Relaxed structures from a DFT study of the reaction Si-CH3 + H2O → Si-OH + CH4 of one molecule with one Si-CH3 bond in organosilicate glass (SiCOH) with one methyl group to three Si (modelled as Si30C10O55H30)

They can include metastable forms, forms that only their symmetry keeps from distorting, and reference structures, such as a clean host or a free molecule. Many lattices were held, and may come from another functional. Learned potentials proposed many of the starting structures, and made any amorphous part.

A cell of the film after the reaction, with the volatile product taken out (9 C, 28 H, 56 O and 30 Si atoms), relaxed in r2SCAN+rVV10:
123
Lattice="11.9512 -0.0943 0.067 -0.0942 12.1278 0.0674 0.0664 0.0679 11.9111" pbc="T T T"
Si 2.813 2.473 0.144
O 2.604 5.984 0.104
Si 9.504 11.805 0.281
O 2.974 10.738 0.387
O 8.687 3.722 0.529
Si 8.342 5.316 0.549
C 7.898 10.969 0.573
O 3.501 1.164 0.795
O 9.735 6.153 0.764
H 8.034 9.927 0.88
O 1.815 3.097 1.241
O 0.329 6.93 1.261
H 7.311 11.484 1.338
O 11.524 4.366 1.429
O 10.529 11.624 1.547
Si 2.778 11.914 1.48
O 1.273 0.003 1.614
Si 11.022 5.873 1.699
H 6.241 5.111 1.77
C 7.174 5.666 1.921
H 6.928 6.731 1.976
O 11.519 1.889 2.069
Si 0.458 3.318 2.052
Si 11.78 0.312 2.253
H 7.607 5.363 2.881
H 5.185 1.388 3.036
H 4.232 2.877 2.999
H 9.753 8.714 3.02
H 4.635 11.263 2.965
C 3.55 11.37 3.054
O 10.576 6.03 3.246
H 3.139 10.384 3.302
H 8.668 11.087 3.324
H 5.955 2.935 3.396
H 11.476 8.57 3.393
C 5.035 2.35 3.527
H 10.68 10.131 3.535
O 0.853 3.704 3.566
C 10.545 9.063 3.691
O 11.745 0.015 3.842
H 8.107 0.496 3.843
H 5.515 6.009 3.857
H 3.325 12.04 3.888
H 7.041 11.148 4.014
C 8.059 11.546 4.104
O 2.699 5.154 4.745
H 4.802 7.378 4.708
Si 10.528 5.77 4.844
C 5.244 6.386 4.845
Si 1.245 4.469 4.928
O 10.739 2.126 5.129
O 9.595 4.487 5.196
Si 11.374 0.639 5.284
Si 4.697 2.259 5.33
O 0.097 5.559 5.276
H 6.162 6.493 5.431
Si 10.161 8.69 5.446
O 9.906 7.072 5.58
O 3.25 1.591 5.715
Si 4.058 5.253 5.654
Si 8.708 11.19 5.795
O 8.256 2.323 5.934
O 4.7 3.779 5.91
Si 9.695 3.056 5.953
O 8.871 9.566 5.994
O 10.198 11.809 6.049
O 0.763 0.825 6.118
O 5.814 1.372 6.099
O 1.355 3.406 6.146
H 4.413 9.053 6.401
O 11.443 9.07 6.368
Si 1.885 1.921 6.516
Si 7.27 1.353 6.798
O 7.725 11.944 6.867
H 4.2 10.711 6.982
O 3.642 5.793 7.114
C 4.395 9.68 7.298
O 10.216 3.235 7.469
Si 0.015 9.243 7.816
O 1.628 9.286 7.772
H 5.388 9.651 7.754
H 5.809 6.952 8.05
O 2.136 1.872 8.124
O 1.218 6.056 8.125
H 7.574 6.836 8.211
O 7.193 1.941 8.285
Si 2.805 6.1 8.434
Si 3.093 9.128 8.462
O 11.402 10.464 8.627
O 11.425 7.866 8.717
C 6.637 6.982 8.761
Si 10.655 3.729 8.941
O 3.238 7.573 8.946
O 10.71 5.348 8.982
H 4.243 2.078 9.052
Si 11.925 6.398 9.147
O 0.203 3.321 9.228
H 6.669 7.978 9.214
Si 1.141 2.022 9.414
O 6.36 4.223 9.36
O 0.15 0.762 9.507
Si 6.41 2.609 9.536
O 3.146 5.036 9.606
O 4.948 1.937 9.697
O 3.149 9.994 9.834
O 9.597 3.172 10.009
Si 11.612 11.275 10.002
Si 6.485 5.698 10.058
O 0.493 6.532 10.61
O 2.054 2.134 10.726
O 0.83 10.724 10.833
O 7.271 2.266 10.865
O 10.248 11.248 10.853
O 7.797 5.784 11.013
O 5.178 5.921 11.036
Si 3.731 5.207 11.118
Si 2.235 10.011 11.164
Si 8.788 2.641 11.307
H 7.381 11.043 11.557
O 3.934 3.728 11.748
O 1.916 8.524 11.69
O 9.494 1.34 11.912
Si 1.377 7.028 11.869

A cell of the film after the reaction, with the volatile product taken out (9 C, 28 H, 56 O and 30 Si atoms), relaxed in r2SCAN+rVV10:
123
Lattice="11.9512 -0.0943 0.067 -0.0942 12.1278 0.0674 0.0664 0.0679 11.9111" pbc="T T T"
O 9.34 1.272 0.076
Si 2.815 2.466 0.137
O 2.605 5.962 0.111
Si 9.487 11.806 0.292
O 2.963 10.75 0.392
O 8.672 3.753 0.514
Si 8.336 5.347 0.538
C 7.921 10.886 0.545
O 3.492 1.17 0.821
O 9.731 6.177 0.767
H 8.113 9.836 0.791
O 1.776 3.099 1.189
O 0.336 6.911 1.273
H 7.311 11.325 1.338
O 11.486 4.358 1.427
Si 2.764 11.916 1.494
O 1.258 0.005 1.618
O 10.517 11.623 1.553
H 6.229 5.14 1.75
Si 11.011 5.873 1.703
C 7.163 5.691 1.908
Si 0.443 3.321 2.038
H 6.921 6.756 1.976
O 11.508 1.888 2.087
Si 11.767 0.31 2.261
H 7.593 5.375 2.865
H 5.206 1.392 3.023
H 4.269 2.889 2.975
H 9.739 8.7 3.024
H 4.604 11.234 2.987
C 3.522 11.371 3.074
O 10.565 6.033 3.25
H 3.083 10.401 3.334
H 8.646 11.067 3.334
H 5.991 2.933 3.376
H 11.466 8.578 3.389
C 5.065 2.358 3.508
O 0.871 3.729 3.538
H 10.652 10.13 3.526
C 10.531 9.062 3.688
O 11.731 0.004 3.848
H 8.132 0.501 3.838
H 5.509 6.049 3.861
H 3.315 12.058 3.899
H 7.03 11.18 4.048
C 8.06 11.553 4.115
O 2.706 5.172 4.741
H 4.8 7.405 4.736
Si 10.53 5.774 4.848
Si 1.254 4.481 4.911
C 5.244 6.412 4.856
O 10.757 2.132 5.134
O 9.605 4.489 5.21
Si 11.381 0.639 5.29
Si 4.714 2.273 5.308
O 0.104 5.568 5.266
H 6.167 6.512 5.438
Si 10.155 8.693 5.447
O 9.905 7.074 5.585
O 3.261 1.605 5.673
Si 4.063 5.266 5.654
Si 8.712 11.199 5.805
O 8.269 2.319 5.921
O 4.711 3.792 5.891
Si 9.707 3.055 5.958
O 8.871 9.574 5.999
O 0.783 0.823 6.107
O 5.822 1.385 6.09
O 1.359 3.407 6.119
O 10.202 11.82 6.067
H 4.391 9.049 6.416
O 11.438 9.074 6.366
Si 1.904 1.928 6.488
Si 7.276 1.364 6.792
O 7.726 11.953 6.876
H 4.159 10.707 6.994
O 3.644 5.789 7.121
C 4.368 9.679 7.311
O 10.213 3.223 7.481
Si -0.005 9.213 7.82
O 1.608 9.258 7.788
H 5.363 9.663 7.764
O 2.18 1.888 8.092
O 1.22 6.022 8.141
H 5.777 7.005 8.067
H 7.545 6.94 8.225
O 7.204 1.97 8.271
Si 2.807 6.084 8.444
Si 3.074 9.115 8.478
O 11.4 7.817 8.685
O 11.373 10.415 8.656
C 6.605 7.043 8.779
H 4.236 2.157 9.014
Si 10.665 3.686 8.959
O 10.721 5.304 9.03
O 3.228 7.56 8.961
O 0.214 3.269 9.221
Si 11.925 6.371 9.157
O 6.389 4.267 9.328
H 6.605 8.029 9.255
Si 1.186 1.994 9.387
O 0.243 0.7 9.461
Si 6.412 2.652 9.509
O 3.161 5.019 9.613
O 4.943 1.998 9.652
O 3.12 9.987 9.847
O 9.621 3.11 10.03
Si 11.62 11.254 10.008
Si 6.487 5.732 10.052
O 0.502 6.553 10.615
O 2.099 2.111 10.698
O 10.249 11.329 10.842
O 7.248 2.302 10.851
O 0.79 10.664 10.872
O 7.805 5.827 11
O 5.185 5.915 11.043
Si 3.742 5.194 11.127
Si 2.222 9.996 11.189
Si 8.764 2.644 11.322
H 7.404 10.981 11.529
O 1.95 8.509 11.736
O 3.945 3.719 11.764
Si 1.387 7.018 11.885

A cell of the film after the gas was taken out (10 C, 30 H, 55 O and 30 Si atoms), relaxed in r2SCAN+rVV10:
125
Lattice="11.9512 -0.0943 0.067 -0.0942 12.1278 0.0674 0.0664 0.0679 11.9111" pbc="T T T"
O 2.659 5.851 0.112
Si 2.812 2.358 0.198
Si 9.584 11.716 0.295
O 3.036 10.621 0.412
O 8.814 3.58 0.605
Si 8.43 5.167 0.621
C 7.905 11.041 0.594
O 3.531 1.049 0.826
O 9.805 6.037 0.82
H 7.948 10 0.93
O 1.901 3.01 1.346
O 0.405 6.821 1.274
H 7.361 11.626 1.34
O 11.599 4.257 1.48
Si 2.819 11.789 1.51
O 10.57 11.506 1.587
Si 11.104 5.768 1.74
O 1.219 12 1.694
H 6.338 4.934 1.846
C 7.269 5.49 2.003
O 11.589 1.773 2.105
Si 0.515 3.208 2.12
H 7.019 6.553 2.074
Si 11.83 0.192 2.28
H 7.705 5.174 2.957
H 4.659 11.119 3.008
H 4.297 2.62 3.098
H 9.805 8.582 3.053
C 3.576 11.249 3.091
H 5.32 1.182 3.223
O 10.686 5.937 3.293
H 3.144 10.273 3.344
H 8.694 10.952 3.346
H 11.533 8.477 3.415
H 6.012 2.78 3.505
O 0.882 3.584 3.64
H 10.703 10.019 3.56
C 5.119 2.161 3.659
C 10.594 8.949 3.719
H 5.562 5.842 3.847
H 8.143 0.362 3.876
H 3.361 11.929 3.919
O 11.709 12.016 3.932
H 7.078 11.013 4.063
C 8.097 11.411 4.136
H 4.855 7.236 4.662
O 2.747 5.026 4.792
C 5.298 6.248 4.825
Si 10.602 5.657 4.886
Si 1.298 4.34 5
O 10.816 2.01 5.158
O 9.658 4.371 5.199
Si 11.437 0.516 5.305
O 0.155 5.432 5.355
H 6.221 6.372 5.401
Si 4.765 2.137 5.464
Si 10.227 8.575 5.477
O 9.977 6.957 5.621
Si 4.117 5.146 5.68
Si 8.767 11.064 5.821
O 3.326 1.457 5.85
O 8.331 2.194 5.93
Si 9.764 2.944 5.964
O 4.748 3.678 5.98
O 8.935 9.443 6.029
O 0.831 0.686 6.127
O 10.255 11.69 6.062
O 1.42 3.272 6.21
O 5.888 1.294 6.273
O 11.515 8.969 6.387
H 4.538 8.908 6.46
Si 1.928 1.78 6.594
Si 7.389 1.245 6.864
O 7.796 11.82 6.9
H 4.308 10.587 6.976
O 3.724 5.753 7.121
C 4.495 9.568 7.332
O 10.269 3.142 7.483
Si 0.098 9.161 7.829
O 1.712 9.21 7.776
H 5.476 9.552 7.815
O 1.296 5.974 8.132
H 5.887 6.702 8.087
O 2.086 1.701 8.202
H 7.651 6.556 8.236
O 7.455 1.836 8.351
Si 2.881 6.022 8.446
Si 3.169 9.042 8.482
O 11.478 10.381 8.64
O 11.522 7.793 8.749
C 6.722 6.734 8.791
Si 10.702 3.664 8.946
O 10.776 5.283 8.947
H 5.069 0.557 8.98
O 3.3 7.491 8.983
Si 0.05 6.406 9.084
H 6.779 7.742 9.215
H 4.16 2.038 9.262
O 0.232 3.237 9.27
Si 1.111 1.905 9.485
O 6.408 3.994 9.498
O 0.089 0.67 9.602
C 4.993 1.437 9.627
Si 6.567 2.374 9.611
O 3.222 4.941 9.601
O 3.218 9.916 9.851
O 9.642 3.164 10.035
Si 11.643 11.151 10.044
Si 6.556 5.493 10.129
H 4.762 1.08 10.632
O 0.552 6.411 10.622
O 1.991 2.012 10.825
O 0.895 10.624 10.851
O 10.287 11.039 10.908
O 7.441 2.071 10.954
Si 3.785 5.072 11.123
O 7.859 5.617 11.092
O 5.242 5.763 11.089
Si 2.296 9.903 11.179
Si 8.942 2.535 11.347
H 7.398 11.14 11.572
O 3.954 3.566 11.709
O 1.987 8.406 11.685
O 9.75 1.254 11.864
Si 1.443 6.91 11.875

A cell of the film with the gas or its products, at a minimum along the reaction's path (10 C, 32 H, 56 O and 30 Si atoms), relaxed in r2SCAN+rVV10:
128
Lattice="12.0529 -0.1665 0.149 -0.1665 11.8521 0.194 0.1479 0.1981 12.4905" pbc="T T T"
O 10.262 0.144 0.272
H 2.689 4.056 0.436
H 9.679 9.28 0.435
O 3.822 9.154 0.565
Si 2.537 1.635 0.677
O 4.134 1.352 0.763
H 6.578 10.446 0.803
Si 8.722 5.429 0.88
O 7.365 9.884 0.893
H 1.059 3.578 0.952
C 2.127 3.377 1.088
O 5.686 7.379 1.173
O 6.586 2.162 1.256
H 8.01 10.474 1.321
H 10.338 7.204 1.395
O 9.238 2.206 1.516
O 1.746 0.593 1.673
Si 10.007 0.809 1.716
H 2.823 6.343 1.686
Si 5.346 1.282 1.795
O 7.885 4.399 1.829
Si 4.417 8.213 1.758
Si 7.84 2.819 2.048
C 9.602 6.621 1.954
H 2.394 3.609 2.124
O 5.669 11.592 2.191
C 3.156 7.063 2.439
H 8.903 7.315 2.435
O 11.358 1.08 2.565
H 10.124 6.068 2.74
O 8.849 11.616 2.656
H 2.281 7.614 2.799
Si 0.663 0.456 2.869
O 4.91 9.179 2.983
O 4.855 1.824 3.247
H 3.575 6.501 3.281
H 11.723 7.644 3.269
O 0.05 10.766 3.307
Si 5.584 10.55 3.451
O 7.695 2.464 3.604
O 7.076 10.275 4.03
Si 8.508 11.014 4.132
O 1.272 1.08 4.225
C 11.698 7.932 4.321
O 9.671 9.967 4.481
H 0.636 7.91 4.601
Si 11.286 9.701 4.553
O 4.708 11.317 4.598
Si 4.865 1.077 4.695
H 10.975 7.292 4.837
O 8.595 0.403 4.988
Si 7.738 1.792 5.06
H 5.503 7.616 5.363
O 6.211 1.48 5.508
O 3.575 1.569 5.492
Si 1.962 1.419 5.662
H 1.389 3.811 5.676
H 5.977 5.961 5.784
O 8.438 2.855 6.025
O 11.744 10.199 6.021
C 5.452 6.852 6.146
C 1.245 2.959 6.349
H 4.399 6.592 6.298
H 0.171 2.84 6.528
O 1.78 0.193 6.696
H 0.003 6.747 6.966
H 1.719 3.192 7.308
O 9.763 4.643 7.446
O 7.761 7.879 7.419
Si 8.952 3.248 7.496
Si 11.261 10.093 7.553
Si 6.203 7.464 7.706
O 10.298 8.803 7.669
H 0.754 5.42 7.872
C 0.063 6.265 7.947
O 9.938 2.064 8.02
O 3.23 10.23 8.013
O 10.445 11.421 7.964
Si 1.889 11.119 8.168
O 8.061 0.213 8.334
O 5.38 8.756 8.251
O 0.562 10.166 8.318
Si 8.994 8.185 8.428
Si 9.631 0.56 8.548
O 7.673 3.373 8.468
H 3.607 4.63 8.521
Si 10.457 5.531 8.641
H 0.48 6.994 8.648
O 6.181 6.314 8.866
Si 4.531 9.922 8.949
O 9.495 6.775 9.06
O 5.425 11.269 9.079
H 3.087 6.179 9.207
O 2.263 0.208 9.282
C 3.596 5.236 9.433
Si 6.929 0.069 9.514
O 8.492 9.245 9.511
O 10.568 4.566 9.937
Si 7.192 3.064 9.986
Si 5.32 5.528 10.004
O 9.873 0.526 10.147
O 6.614 1.557 10.082
H 3.002 4.698 10.18
O 6.036 4.109 10.355
O 4.015 9.455 10.408
H 1.315 7.972 10.727
Si 1.799 0.22 10.829
O 0.197 0.319 10.83
O 7.325 11.024 10.925
O 8.479 3.227 10.966
Si 8.057 9.565 11.082
Si 9.984 3.787 11.215
Si 10.89 0.917 11.328
H 10.482 9.842 11.318
O 5.318 6.393 11.387
O 6.864 8.493 11.356
O 10.994 2.531 11.466
O 2.331 1.523 11.613
H 2.505 6.985 11.597
C 1.938 7.92 11.626
H 9.936 8.218 11.678
Si 3.051 9.385 11.712
O 2.135 10.732 11.763
C 9.716 9.279 11.862
Si 6.456 7.204 12.214
O 7.789 6.306 12.38
O 9.956 4.8 12.473
H 1.266 7.891 12.491

A cell of the film with the gas or its products, at a minimum along the reaction's path (10 C, 32 H, 56 O and 30 Si atoms), relaxed in r2SCAN+rVV10:
128
Lattice="12.0529 -0.1665 0.149 -0.1665 11.8521 0.194 0.1479 0.1981 12.4905" pbc="T T T"
O 10.022 0.089 0.23
O 7.979 9.639 0.328
H 11.861 8.812 0.537
O 3.749 9.25 0.573
H 8.472 10.438 0.567
O 4.097 1.113 0.729
H 2.864 3.964 0.697
Si 2.533 1.551 0.827
Si 8.503 5.422 0.812
O 6.525 2.027 1.212
O 5.471 7.324 1.177
H 1.257 3.58 1.343
C 2.314 3.294 1.367
H 9.799 7.42 1.448
O 9.165 2.173 1.562
H 2.557 6.472 1.617
Si 9.902 0.748 1.71
O 7.689 4.329 1.706
O 1.764 0.513 1.846
Si 5.32 1.104 1.76
Si 4.254 8.245 1.756
Si 7.727 2.764 2.011
C 9.286 6.606 1.96
O 5.717 11.458 2.204
O 11.32 0.983 2.447
H 2.693 3.445 2.382
C 2.886 7.187 2.378
H 10.002 6.075 2.595
H 8.519 7.045 2.607
H 2.028 7.801 2.667
O 8.808 11.555 2.702
Si 0.58 0.428 2.945
O 4.839 9.103 3.014
O 4.775 1.678 3.189
H 11.485 7.704 3.215
H 3.211 6.618 3.255
Si 5.576 10.448 3.469
O 0.003 10.754 3.496
O 7.556 2.49 3.582
O 7.06 10.132 4.051
Si 8.435 10.979 4.17
O 1.037 1.172 4.303
C 11.524 7.89 4.29
H 0.464 7.772 4.502
O 4.723 11.231 4.625
Si 4.781 0.992 4.667
Si 11.213 9.651 4.687
O 9.622 10.016 4.652
H 10.786 7.243 4.774
O 8.421 0.401 4.972
Si 7.602 1.807 5.034
O 3.45 1.422 5.43
O 6.074 1.52 5.498
H 1.611 3.962 5.532
H 6.126 7.875 5.46
Si 1.846 1.514 5.674
O 8.345 2.861 5.987
H 6.675 6.266 5.958
H 4.949 6.664 5.997
C 5.954 7.062 6.172
O 11.695 9.957 6.205
C 1.351 3.181 6.253
H 0.268 3.213 6.416
O 1.526 0.418 6.823
H 1.839 3.411 7.205
H 11.847 6.778 7.189
O 9.61 4.71 7.421
Si 8.811 3.305 7.458
Si 11.156 10.151 7.71
H 0.585 5.527 7.754
O 10.336 11.537 7.838
Si 6.139 7.645 7.902
O 2.996 10.388 8.002
O 9.786 2.149 8.061
C 11.947 6.184 8.102
O 7.59 8.368 8.093
O 10.196 8.924 8.102
O 7.973 0.213 8.244
O 4.993 8.739 8.261
Si 1.714 11.331 8.271
O 7.496 3.449 8.38
H 3.543 4.592 8.395
Si 9.521 0.613 8.502
O 0.409 10.384 8.526
Si 10.317 5.545 8.65
H 0.334 6.994 8.722
O 5.309 11.362 8.723
O 6.03 6.387 8.933
Si 8.965 8.285 8.934
Si 4.335 10.073 8.866
H 2.96 6.152 8.996
O 9.336 6.732 9.177
Si 6.746 0.11 9.315
C 3.45 5.219 9.289
O 2.188 0.381 9.394
O 6.457 1.578 9.926
Si 7.026 3.091 9.89
O 10.469 4.508 9.886
H 2.801 4.695 9.999
Si 5.129 5.517 9.971
O 9.743 0.476 10.101
O 5.854 4.099 10.293
O 8.8 9.115 10.312
O 3.986 9.864 10.425
H 1.534 8.035 10.471
O 6.964 10.985 10.726
Si 1.669 0.31 10.928
O 8.31 3.236 10.873
O 12.119 0.208 11.019
Si 9.814 3.782 11.164
H 2.877 7.162 11.24
Si 10.714 0.898 11.315
O 6.478 8.484 11.339
H 11.64 9.4 11.333
Si 7.613 9.63 11.303
O 5.066 6.303 11.402
C 2.141 7.957 11.379
O 10.777 2.508 11.477
Si 3.024 9.54 11.691
O 2.142 1.585 11.793
O 1.995 10.799 11.829
H 11.15 7.822 12
Si 6.192 7.15 12.203
H 1.479 7.67 12.197
C 11.281 8.883 12.224
O 7.57 6.319 12.313
O 9.755 4.831 12.391
H 10.327 9.304 12.526

A cell of the film after the reaction, with the volatile product taken out (9 C, 28 H, 56 O and 30 Si atoms), relaxed in r2SCAN+rVV10:
123
Lattice="12.0529 -0.1665 0.149 -0.1665 11.8521 0.194 0.1479 0.1981 12.4905" pbc="T T T"
O 10.077 0.067 0.245
O 8.305 9.538 0.27
O 3.692 9.134 0.544
H 8.845 10.32 0.471
H 2.773 4.009 0.621
O 4.083 1.201 0.717
Si 2.504 1.592 0.795
Si 8.578 5.442 0.792
H 9.972 7.427 1.1
O 6.49 2.177 1.213
O 5.547 7.359 1.19
C 2.237 3.338 1.301
H 1.173 3.598 1.269
O 9.139 2.168 1.496
Si 9.905 0.769 1.703
Si 5.308 1.212 1.747
H 2.647 6.39 1.704
O 1.75 0.556 1.828
O 7.821 4.4 1.795
C 9.469 6.711 1.757
Si 4.282 8.222 1.756
Si 7.749 2.817 2.013
O 5.725 11.568 2.179
H 2.609 3.517 2.315
O 11.313 1.057 2.446
H 10.215 6.219 2.386
H 8.786 7.274 2.402
C 3.003 7.103 2.454
O 8.826 11.587 2.717
H 2.144 7.677 2.815
Si 0.564 0.47 2.927
O 4.828 9.184 2.951
O 4.752 1.765 3.179
H 11.562 7.738 3.208
H 3.411 6.533 3.295
Si 5.56 10.525 3.42
O -0.045 10.796 3.445
O 7.587 2.471 3.57
O 7.032 10.183 4.018
Si 8.424 10.995 4.166
O 1.035 1.178 4.299
C 11.554 7.929 4.282
H 0.486 7.835 4.535
Si 4.759 1.048 4.641
O 9.593 10.002 4.637
O 4.686 11.29 4.571
H 10.813 7.268 4.742
Si 11.197 9.687 4.656
O 8.415 0.399 4.995
Si 7.599 1.807 5.03
O 3.44 1.48 5.423
H 6.074 7.806 5.432
O 6.063 1.537 5.477
H 1.526 3.964 5.564
Si 1.836 1.522 5.674
H 6.626 6.197 5.928
O 8.318 2.866 5.991
H 4.905 6.609 6.018
C 5.918 7.001 6.157
O 11.692 10.039 6.158
C 1.301 3.167 6.28
H 0.22 3.167 6.462
O 1.554 0.406 6.812
H 11.852 6.676 7.115
H 1.8 3.398 7.226
O 9.584 4.672 7.441
Si 8.774 3.274 7.475
H 0.598 5.46 7.737
Si 11.158 10.14 7.674
Si 6.157 7.605 7.874
O 10.285 11.483 7.873
O 7.629 8.293 8.018
O 10.237 8.859 7.995
O 3.026 10.369 7.984
O 9.732 2.097 8.062
C 11.96 6.124 8.053
O 5.045 8.735 8.227
Si 1.734 11.303 8.248
O 7.916 0.163 8.32
O 7.456 3.41 8.398
H 3.496 4.671 8.439
Si 9.473 0.567 8.53
O 0.42 10.361 8.481
Si 10.334 5.509 8.641
H 0.353 6.968 8.639
O 6.038 6.373 8.935
Si 9.006 8.255 8.856
Si 4.304 9.98 8.912
O 5.26 11.287 8.979
H 2.938 6.195 9.149
O 9.382 6.716 9.175
O 2.206 0.338 9.383
C 3.443 5.248 9.368
Si 6.739 0.079 9.455
Si 7.017 3.082 9.926
O 10.502 4.476 9.877
O 6.446 1.571 10.011
Si 5.141 5.536 10.005
O 9.732 0.461 10.125
H 2.828 4.684 10.077
O 8.859 9.154 10.192
O 5.867 4.117 10.339
O 3.815 9.56 10.391
H 1.109 8.103 10.715
Si 1.673 0.291 10.911
O 8.332 3.225 10.869
O 7.06 11.006 10.874
O 12.122 0.163 10.984
Si 9.842 3.754 11.154
Si 10.733 0.874 11.312
Si 7.764 9.62 11.307
O 5.089 6.37 11.41
O 6.608 8.495 11.368
O 10.806 2.482 11.471
H 2.301 7.056 11.516
C 1.752 7.999 11.597
Si 2.891 9.44 11.72
O 2.125 1.583 11.761
O 2.009 10.804 11.844
Si 6.25 7.167 12.214
O 7.584 6.266 12.315
O 9.794 4.803 12.375
H 1.099 7.943 12.475

A cell of the film after the reaction, with the volatile product taken out (9 C, 28 H, 56 O and 30 Si atoms), relaxed in r2SCAN+rVV10:
123
Lattice="12.0529 -0.1665 0.149 -0.1665 11.8521 0.194 0.1479 0.1981 12.4905" pbc="T T T"
O 10.092 0.097 0.276
O 8.314 9.574 0.298
H 8.857 10.354 0.495
H 2.761 4.052 0.632
O 3.716 9.176 0.55
O 4.077 1.251 0.745
Si 2.498 1.634 0.807
Si 8.591 5.471 0.827
H 9.889 7.519 1.139
O 6.485 2.217 1.244
O 5.542 7.379 1.218
C 2.22 3.38 1.308
H 1.156 3.638 1.267
O 9.135 2.199 1.513
Si 9.906 0.805 1.73
H 2.636 6.44 1.701
O 1.736 0.596 1.833
Si 5.302 1.254 1.776
O 7.828 4.433 1.83
C 9.492 6.734 1.79
Si 4.282 8.259 1.77
Si 7.75 2.849 2.041
O 5.716 11.607 2.202
H 2.583 3.561 2.325
H 10.322 6.251 2.314
O 11.307 1.102 2.482
C 2.981 7.157 2.452
H 8.844 7.212 2.531
O 8.824 11.623 2.741
H 2.119 7.741 2.788
Si 0.564 0.511 2.947
O 4.826 9.218 2.968
O 4.75 1.803 3.211
H 11.568 7.783 3.216
H 3.364 6.592 3.308
Si 5.555 10.56 3.44
O -0.048 10.839 3.469
O 7.594 2.495 3.597
O 7.028 10.217 4.035
Si 8.422 11.024 4.187
O 1.054 1.219 4.312
C 11.56 7.966 4.292
H 0.493 7.873 4.543
O 4.683 11.324 4.594
Si 4.762 1.081 4.671
H 10.82 7.3 4.746
Si 11.196 9.72 4.674
O 9.591 10.027 4.652
O 8.417 0.422 5.023
Si 7.605 1.833 5.058
H 6.13 7.832 5.447
O 3.447 1.516 5.46
O 6.069 1.565 5.504
H 1.524 3.994 5.618
Si 1.841 1.551 5.698
O 8.329 2.889 6.018
H 6.67 6.223 5.955
H 4.948 6.638 6.012
C 5.959 7.028 6.17
O 11.687 10.065 6.179
C 1.297 3.187 6.321
H 0.216 3.181 6.497
O 1.554 0.42 6.819
H 11.863 6.7 7.145
H 1.791 3.406 7.273
Si 8.79 3.298 7.5
O 9.6 4.695 7.465
Si 11.168 10.161 7.7
H 0.608 5.487 7.773
Si 6.17 7.634 7.889
O 10.302 11.507 7.911
O 10.248 8.882 8.027
O 3.041 10.405 7.995
O 9.75 2.122 8.085
C 11.969 6.151 8.085
O 7.638 8.328 8.05
O 5.054 8.763 8.23
O 7.932 0.191 8.344
Si 1.743 11.328 8.261
O 7.475 3.434 8.426
H 3.501 4.727 8.446
O 0.437 10.375 8.498
Si 9.488 0.595 8.559
Si 10.342 5.534 8.668
H 0.359 6.998 8.67
O 6.041 6.402 8.949
Si 9.015 8.28 8.887
Si 4.32 10.011 8.919
O 5.277 11.316 8.988
H 2.928 6.218 9.21
O 9.385 6.739 9.199
O 2.206 0.373 9.39
C 3.45 5.274 9.394
Si 6.752 0.105 9.475
O 10.507 4.502 9.905
O 6.459 1.596 10.034
Si 7.029 3.108 9.951
Si 5.151 5.564 10.024
H 2.852 4.677 10.091
O 9.739 0.493 10.156
O 8.87 9.175 10.225
O 5.875 4.144 10.355
O 3.833 9.591 10.398
H 1.13 8.137 10.728
Si 1.683 0.327 10.922
O 8.337 3.254 10.902
O 7.068 11.029 10.893
O 12.131 0.191 11.008
Si 9.848 3.782 11.185
Si 10.744 0.903 11.341
Si 7.773 9.647 11.336
O 5.105 6.395 11.431
O 6.616 8.524 11.404
O 10.815 2.511 11.502
H 2.322 7.093 11.532
C 1.771 8.036 11.611
Si 2.911 9.477 11.729
O 2.136 1.621 11.768
O 2.03 10.842 11.852
Si 6.258 7.194 12.244
O 9.802 4.83 12.407
O 7.596 6.3 12.353
H 1.118 7.981 12.488
